Relaxed structures: Fr3CsBr4Cl4

In Fr3CsBr4Cl4, every Cl atom was replaced by F or I. Each began in the structure of Fr3CsBr4Cl4, and the atoms and the lattice relaxed within its symmetry.

Fr3CsBr4Cl4 (Amm2), relaxed in HSE06 (our DFT code):
{"group": "Amm2", "cell": {"a": 7.02, "b": 7.02, "c": 22.282}, "sites": [["Br", "2a", 0, 0, 0.4462], ["Br", "2a", 0, 0, 0.5529], ["Br", "2b", 0.5, 0, 0.054], ["Br", "2b", 0.5, 0, 0.9471], ["Cl", "2a", 0, 0, 0.3162], ["Cl", "2a", 0, 0, 0.682], ["Cl", "2b", 0.5, 0, 0.1822], ["Cl", "2b", 0.5, 0, 0.8163], ["Cs", "2b", 0.5, 0, 0.6621], ["Fr", "2a", 0, 0, 0.1568], ["Fr", "2a", 0, 0, 0.8419], ["Fr", "2b", 0.5, 0, 0.3423]]}

Fr3CsBr4Cl4 (Amm2), relaxed in SOGGA (VASP):
{"group": "Amm2", "cell": {"a": 6.79, "b": 6.79, "c": 21.279}, "sites": [["Br", "2a", 0, 0, 0.4428], ["Br", "2a", 0, 0, 0.5578], ["Br", "2b", 0.5, 0, 0.0573], ["Br", "2b", 0.5, 0, 0.9423], ["Cl", "2a", 0, 0, 0.3134], ["Cl", "2a", 0, 0, 0.6878], ["Cl", "2b", 0.5, 0, 0.1877], ["Cl", "2b", 0.5, 0, 0.8134], ["Cs", "2b", 0.5, 0, 0.3461], ["Fr", "2a", 0, 0, 0.1508], ["Fr", "2a", 0, 0, 0.85], ["Fr", "2b", 0.5, 0, 0.6507]]}

Fr3CsBr4F4 (Amm2), relaxed in PBEsol (our DFT code):
{"group": "Amm2", "cell": {"a": 6.172, "b": 6.172, "c": 19.692}, "sites": [["Br", "2a", 0, 0, 0.4398], ["Br", "2a", 0, 0, 0.5618], ["Br", "2b", 0.5, 0, 0.0611], ["Br", "2b", 0.5, 0, 0.9391], ["Cs", "2b", 0.5, 0, 0.6677], ["F", "2a", 0, 0, 0.3166], ["F", "2a", 0, 0, 0.6837], ["F", "2b", 0.5, 0, 0.1825], ["F", "2b", 0.5, 0, 0.8143], ["Fr", "2a", 0, 0, 0.167], ["Fr", "2a", 0, 0, 0.8333], ["Fr", "2b", 0.5, 0, 0.333]]}

Fr3CsBr4F4 (Amm2), relaxed in r2SCAN (our DFT code):
{"group": "Amm2", "cell": {"a": 6.214, "b": 6.214, "c": 20.108}, "sites": [["Br", "2a", 0, 0, 0.4395], ["Br", "2a", 0, 0, 0.5584], ["Br", "2b", 0.5, 0, 0.0592], ["Br", "2b", 0.5, 0, 0.9401], ["Cs", "2b", 0.5, 0, 0.3306], ["F", "2a", 0, 0, 0.3172], ["F", "2a", 0, 0, 0.6824], ["F", "2b", 0.5, 0, 0.1853], ["F", "2b", 0.5, 0, 0.8187], ["Fr", "2a", 0, 0, 0.1686], ["Fr", "2a", 0, 0, 0.8308], ["Fr", "2b", 0.5, 0, 0.6692]]}

Fr3CsBr4I4 (Amm2), relaxed in PBEsol (our DFT code):
{"group": "Amm2", "cell": {"a": 7.165, "b": 7.164, "c": 22.51}, "sites": [["Br", "2a", 0, 0, 0.4421], ["Br", "2a", 0, 0, 0.5567], ["Br", "2b", 0.5, 0, 0.0577], ["Br", "2b", 0.5, 0, 0.9431], ["Cs", "2b", 0.5, 0, 0.6363], ["Fr", "2a", 0, 0, 0.1313], ["Fr", "2a", 0, 0, 0.8673], ["Fr", "2b", 0.5, 0, 0.3679], ["I", "2a", 0, 0, 0.3072], ["I", "2a", 0, 0, 0.6912], ["I", "2b", 0.5, 0, 0.1915], ["I", "2b", 0.5, 0, 0.8077]]}

Fr3CsBr4I4 (Amm2), relaxed in r2SCAN (our DFT code):
{"group": "Amm2", "cell": {"a": 7.33, "b": 7.329, "c": 23.017}, "sites": [["Br", "2a", 0, 0, 0.4444], ["Br", "2a", 0, 0, 0.5569], ["Br", "2b", 0.5, 0, 0.0556], ["Br", "2b", 0.5, 0, 0.9431], ["Cs", "2b", 0.5, 0, 0.3634], ["Fr", "2a", 0, 0, 0.1325], ["Fr", "2a", 0, 0, 0.8691], ["Fr", "2b", 0.5, 0, 0.6318], ["I", "2a", 0, 0, 0.3105], ["I", "2a", 0, 0, 0.6916], ["I", "2b", 0.5, 0, 0.1912], ["I", "2b", 0.5, 0, 0.8101]]}

Fr3CsBr4I4 (Amm2), relaxed in SOGGA (VASP):
{"group": "Amm2", "cell": {"a": 7.126, "b": 7.126, "c": 22.377}, "sites": [["Br", "2a", 0, 0, 0.4428], ["Br", "2a", 0, 0, 0.5577], ["Br", "2b", 0.5, 0, 0.0573], ["Br", "2b", 0.5, 0, 0.9425], ["Cs", "2b", 0.5, 0, 0.3651], ["Fr", "2a", 0, 0, 0.132], ["Fr", "2a", 0, 0, 0.8687], ["Fr", "2b", 0.5, 0, 0.6319], ["I", "2a", 0, 0, 0.3082], ["I", "2a", 0, 0, 0.6929], ["I", "2b", 0.5, 0, 0.1927], ["I", "2b", 0.5, 0, 0.8082]]}
